Relaxed surfaces of Sr3SiO5 (P63mc)

Miller indices refer to the conventional cell with roughly a = 7.3 Å, c = 5.7 Å. A slab's termination, or an adsorbate's site, needn't be the most stable one. Unless it was free, the lattice is the bulk crystal's, which may come from another functional.

A (10-11) slab (30 O, 6 Si and 18 Sr atoms), relaxed in r2SCAN with the first 21 atoms held:
54
Lattice="7.5417 0 0 3.7709 8.7357 0 0 0 28.412" pbc="T T F"
O 7.542 3.341 11.937
Sr 5.524 7.065 12.037
Sr 9.559 7.065 12.037
O 7.542 0.058 12.459
Sr 1.754 1.769 12.861
Sr 5.788 1.769 12.861
O 3.771 3.344 12.881
O 3.771 5.961 13.489
O 7.542 6.898 13.604
Si 3.771 4.443 14.119
Sr 7.542 4.452 14.358
O 7.542 1.984 14.628
O 2.426 0.199 14.727
O 5.115 0.199 14.727
Si 7.542 7.997 14.842
Sr 3.771 8.234 14.878
O 2.426 4.22 15.036
O 5.115 4.22 15.036
O 7.542 7.193 16.274
Sr 1.754 2.181 16.375
Sr 5.788 2.181 16.375
Sr 5.277 3.056 7.734
O 4.274 5.079 7.805
Sr 9.717 6.259 8.414
O 7.986 8.155 8.496
Sr 5.758 6.734 8.735
O 3.851 2.08 9.253
O 7.156 3.093 9.258
Si 3.874 0.5 9.712
O 3.699 6.983 9.994
Sr 7.466 0.701 10.169
O 2.382 0.089 10.3
O 8.872 4.976 10.27
Si 7.463 4.138 10.505
O 6.187 5.189 10.536
Sr 3.77 4.234 10.597
O 5.034 0.371 10.859
O 7.499 3.953 16.833
O 3.727 7.024 16.922
Sr 5.792 5.695 17.163
Sr 9.232 5.691 17.538
O 7.494 0.887 17.663
O 3.8 1.689 17.654
Si 3.702 8.076 18.219
O 2.297 3.577 18.708
O 4.952 3.831 18.805
Si 3.693 2.744 18.934
O 5.074 7.718 19.047
O 9.908 7.662 19.042
Sr 7.555 8.38 19.121
Sr 7.478 3.281 19.16
O 7.15 5.694 19.386
O 3.78 1.85 20.264
Sr 5.056 5.748 20.3

A (10-11) slab (30 O, 6 Si and 18 Sr atoms), relaxed in r2SCAN with the first 18 atoms held:
54
Lattice="7.5417 0 0 3.7709 8.7357 0 0 0 27.1736" pbc="T T F"
O 7.542 3.341 12.037
Sr 5.524 7.065 12.138
Sr 9.559 7.065 12.138
O 7.542 0.058 12.56
Sr 1.754 1.769 12.962
Sr 5.788 1.769 12.962
O 3.771 3.344 12.982
O 3.771 5.961 13.59
O 7.542 6.898 13.705
Si 3.771 4.443 14.219
Sr 7.542 4.452 14.458
O 7.542 1.984 14.729
O 2.426 0.199 14.828
O 5.115 0.199 14.828
Si 7.542 7.997 14.942
Sr 3.771 8.234 14.979
O 2.426 4.22 15.136
O 5.115 4.22 15.136
O 3.771 4.68 7.975
O 3.771 8.486 7.953
Sr 2.03 3.086 8.113
Sr 5.512 3.086 8.113
Sr 5.389 6.867 8.525
Sr 9.695 6.867 8.525
O 7.542 8.114 8.671
O 3.771 2.041 9.277
O 7.542 2.961 9.351
Si 3.771 0.481 9.877
Sr 7.542 0.597 10.187
O 6.171 4.96 10.309
O 8.913 4.96 10.309
O 3.771 6.777 10.356
Si 7.542 4.1 10.579
O 2.418 0.326 10.775
O 5.124 0.326 10.775
Sr 3.771 4.423 10.776
O 7.542 7.12 16.313
Sr 1.713 2.142 16.5
Sr 5.829 2.142 16.5
O 7.542 3.909 16.963
O 3.771 7.101 17.057
Sr 5.798 5.804 17.51
Sr 9.285 5.804 17.51
O 7.542 0.982 17.734
O 3.771 1.561 18.064
Si 3.771 8.178 18.347
Si 3.771 2.974 18.755
O 2.397 3.684 18.923
O 5.144 3.684 18.923
O 5.178 7.897 19.1
O 9.906 7.897 19.1
O 7.542 5.758 19.194
Sr 7.542 3.465 19.326
Sr 7.542 8.054 19.417

A (21-32) slab (60 O, 12 Si and 36 Sr atoms), relaxed in r2SCAN with the first 42 atoms held:
108
Lattice="9.5148 0 0 2.4408 15.9752 0 0 0 27.7407" pbc="T T F"
Sr 9.637 15.227 11.734
O 7.668 6.847 11.851
O 1.845 5.229 11.987
O 5.899 10.461 12.118
O 7.391 14.051 12.087
Sr 1.681 10.126 12.317
Sr 5.427 2.231 12.448
O 4.988 15.214 12.39
Si 2.172 3.715 12.532
O 6.602 4.471 12.521
O 0.779 2.853 12.657
Sr 8.038 11.662 12.74
O 7.693 1.363 12.974
O 8.914 9.351 12.974
Sr 9.806 7.027 13.191
Si 6.382 14.806 13.159
O 2.633 12.271 13.34
Sr 0.461 0.483 13.482
Sr 6.648 8.563 13.614
O 4.679 0.183 13.731
O 10.812 14.54 13.867
O 2.911 3.797 13.998
O 4.402 7.387 13.966
Sr 8.207 3.462 14.197
O 2 8.55 14.27
Sr 4.879 11.542 14.328
Si 11.139 13.026 14.412
O 6.054 13.782 14.401
O 9.746 12.164 14.537
Sr 5.049 4.998 14.62
O 5.925 2.687 14.854
O 7.145 10.674 14.854
Si 3.393 8.142 15.039
Sr 6.817 0.363 15.071
O 9.159 5.607 15.22
Sr 9.427 9.794 15.362
Sr 3.659 1.899 15.494
O 4.131 9.494 15.611
O 7.823 7.876 15.747
O 1.413 0.723 15.846
O 2.362 13.108 15.878
Sr 7.659 12.773 16.077
Sr 4.011 12.419 8.042
O 1.79 11.677 8.328
O 4.342 1.787 8.474
O 7.014 0.638 8.611
Sr 5.323 7.339 8.676
Sr 11.362 15.245 8.733
O 8.698 12.654 8.792
O 3.124 6.757 8.991
O 4.35 14.46 8.953
Sr 2.065 9.191 9.124
Si 5.669 1.257 9.277
Si 10.105 12.156 9.39
Sr 4.328 3.961 9.499
O 6.005 9.363 9.649
Sr 6.871 13.846 9.727
Sr 0.894 5.799 9.891
O 6.148 2.585 10.148
O 4.896 11.807 10.091
Sr 2.568 0.675 10.326
O 8.202 4.843 10.293
O 10.754 13.408 10.265
O 5.091 0.162 10.371
O 5.644 5.855 10.448
O 9.886 10.822 10.35
Sr 8.302 8.951 10.706
Si 5.132 10.301 10.688
O 0.075 0.187 10.763
O 10.544 7.926 10.809
Sr 8.491 2.407 10.885
O 3.686 9.519 10.88
Si 7.039 5.456 11.281
O 3.114 3.007 11.353
Sr 3.43 13.621 11.382
Sr 3.548 7.066 11.68
O 8.571 1.976 16.071
O 3.146 6.981 16.165
Si 8.146 6.358 16.301
O 6.727 5.516 16.408
Sr 1.543 5.073 16.644
Sr 4.151 14.515 16.804
Si 0.381 1.443 16.917
O 8.967 14.783 16.888
Sr 6.384 9.748 16.966
O 4.2 3.979 17.063
O 5.398 11.867 17.133
Sr 6.531 3.033 17.187
O 5.21 1.065 17.45
O 1.199 2.761 17.479
O 8.38 10.88 17.469
O 6.42 14.679 17.496
O 10.703 9.617 17.603
Sr 2.935 11.436 17.615
O 8.985 6.319 17.681
Sr 4.529 6.149 17.871
Si 7.815 15.449 17.878
O 9.512 0.316 17.995
Si 9.598 10.518 18.52
Sr 10.626 14.304 18.755
Sr 2.93 3.214 18.931
O 2.555 5.56 18.948
O 10.369 11.888 18.913
O 3.67 13.394 18.895
Sr 10.392 7.622 19.011
Sr 5.971 13.124 19.191
O 8.214 15.068 19.393
O 9.096 9.501 19.671

A (0001) slab (40 O, 8 Si and 24 Sr atoms), relaxed in r2SCAN with the first 26 atoms held:
72
Lattice="7.5417 0 0 0 13.0627 0 0 0 27.0024" pbc="T T F"
Si 3.771 2.177 12.256
Si 0 8.708 12.256
Sr 0 2.025 12.44
Sr 2.017 5.519 12.44
Sr 5.524 5.519 12.44
Sr 3.771 8.556 12.44
Sr 1.754 12.05 12.44
Sr 5.788 12.05 12.44
O 2.426 1.401 12.792
O 5.115 1.401 12.792
O 3.771 3.73 12.792
O 1.345 7.932 12.792
O 6.197 7.932 12.792
O 0 10.261 12.792
O 0 4.354 13.501
O 3.771 10.886 13.501
O 0 0 13.904
O 3.771 6.531 13.904
Si 0 4.354 15.156
Si 3.771 10.886 15.156
Sr 1.754 1.012 15.341
Sr 5.788 1.012 15.341
Sr 3.771 4.507 15.341
Sr 2.017 7.544 15.341
Sr 5.524 7.544 15.341
Sr 0 11.038 15.341
O 0 3.971 7.984
O 0 0.053 8.15
O 3.771 6.608 8.177
Sr 1.606 1.213 9.341
Sr 5.936 1.213 9.341
Sr 3.771 4.611 9.357
Sr 2.035 7.404 9.425
Sr 5.507 7.404 9.425
Sr 0 11.229 9.377
Si 0 4.305 9.53
Si 3.771 10.952 9.83
O 2.424 11.749 9.897
O 5.118 11.749 9.897
O 3.771 9.39 9.963
O 1.34 5.134 10.077
O 6.201 5.134 10.077
O 0 2.825 10.292
O 3.771 2.17 10.582
O 0 8.745 10.585
O 3.771 6.589 11.001
O 0 13.028 10.987
O 3.771 9.327 15.691
O 2.426 11.665 15.69
O 5.116 11.665 15.69
O 0 2.826 15.764
O 1.333 5.123 15.755
O 6.209 5.123 15.755
O 3.771 2.203 16.137
O 0 8.681 16.055
O 0 0.05 17.005
O 3.771 6.473 17.045
Si 0 8.677 17.713
Si 3.771 2.212 17.796
Sr 0 2.01 18.081
Sr 1.98 5.503 18.07
Sr 5.562 5.503 18.07
O 1.36 7.846 18.145
O 6.182 7.846 18.145
O 2.384 1.46 18.247
O 5.158 1.46 18.247
O 3.771 3.81 18.236
Sr 3.771 8.755 18.184
O 0 10.251 18.151
Sr 1.892 11.954 18.191
Sr 5.65 11.954 18.191
O 3.771 10.892 18.907

A (11-20) slab (60 O, 12 Si and 36 Sr atoms), relaxed in r2SCAN with the first 44 atoms held:
108
Lattice="11.6024 0 0 0 13.0627 0 0 0 26.9764" pbc="T T F"
Sr 4.425 1.012 11.471
Sr 10.226 1.012 11.471
Sr 1.524 12.05 11.471
Sr 7.325 12.05 11.471
Sr 1.524 5.519 11.735
Sr 7.325 5.519 11.735
Sr 4.425 7.544 11.735
Sr 10.226 7.544 11.735
O 1.876 1.401 12.144
O 7.678 1.401 12.144
O 4.777 11.662 12.144
O 10.578 11.662 12.144
Si 1.339 2.177 13.488
O 5.486 2.177 13.488
Si 7.141 2.177 13.488
O 11.287 2.177 13.488
O 1.876 3.73 13.488
O 7.678 3.73 13.488
Sr 4.425 4.507 13.488
Sr 10.226 4.507 13.488
O 0.087 6.531 13.488
O 2.988 6.531 13.488
O 5.888 6.531 13.488
O 8.789 6.531 13.488
Sr 1.524 8.556 13.488
Sr 7.325 8.556 13.488
O 4.777 9.333 13.488
O 10.578 9.333 13.488
O 2.585 10.886 13.488
Si 4.24 10.886 13.488
O 8.386 10.886 13.488
Si 10.041 10.886 13.488
O 1.876 1.401 14.833
O 7.678 1.401 14.833
O 4.777 11.662 14.833
O 10.578 11.662 14.833
Sr 1.524 5.519 15.242
Sr 7.325 5.519 15.242
Sr 4.425 7.544 15.242
Sr 10.226 7.544 15.242
Sr 4.425 1.012 15.506
Sr 10.226 1.012 15.506
Sr 1.524 12.05 15.506
Sr 7.325 12.05 15.506
O 2.12 1.48 7.465
Sr 4.262 1.857 7.878
Sr 1.892 12.361 8.13
O 4.82 4.39 8.247
Sr 10.752 7.356 8.152
O 1.391 8.121 8.306
O 10.805 5.005 8.48
Sr 6.453 6.127 8.452
O 8.275 8.003 8.558
Sr 0.87 2.587 9.077
O 4.07 12.856 9.256
O 8.25 4.713 9.493
O 5.752 8.267 9.514
Sr 10.046 11.251 9.644
Sr 7.709 2.199 9.727
Si 9.887 4.486 9.701
Si 7.355 8.669 9.744
Si 1.354 8.855 9.739
Sr 4.658 10.601 9.73
O 0.253 12.983 9.665
Si 4.43 4.099 9.811
O 2.194 10.296 9.762
O 8.596 0.043 9.867
O 10.084 2.873 9.929
O 7.421 10.288 9.876
O 11.318 9.089 9.997
O 5.293 2.7 10.095
O 2.85 3.82 10.074
O 4.996 5.286 10.807
O 1.929 7.956 11.02
O 10.387 5.228 11.08
O 7.769 7.941 11.155
O 7.769 7.941 15.822
O 10.387 5.228 15.896
O 1.929 7.956 15.956
O 4.996 5.286 16.169
O 5.293 2.7 16.882
O 2.85 3.82 16.902
O 10.084 2.873 17.048
O 11.318 9.089 16.98
O 8.596 0.043 17.109
O 7.421 10.288 17.101
Sr 7.709 2.199 17.249
Si 4.43 4.099 17.165
Si 7.355 8.669 17.233
Si 1.354 8.855 17.238
O 2.194 10.296 17.214
Sr 4.658 10.601 17.246
Si 9.887 4.486 17.275
Sr 10.046 11.251 17.333
O 0.253 12.983 17.311
O 8.25 4.713 17.483
O 5.752 8.267 17.462
O 4.07 12.856 17.721
Sr 0.87 2.587 17.899
O 8.275 8.003 18.419
O 10.805 5.005 18.497
Sr 6.453 6.127 18.524
O 4.82 4.39 18.729
O 1.391 8.121 18.67
Sr 10.752 7.356 18.825
Sr 1.892 12.361 18.847
Sr 4.262 1.857 19.099
O 2.12 1.48 19.511
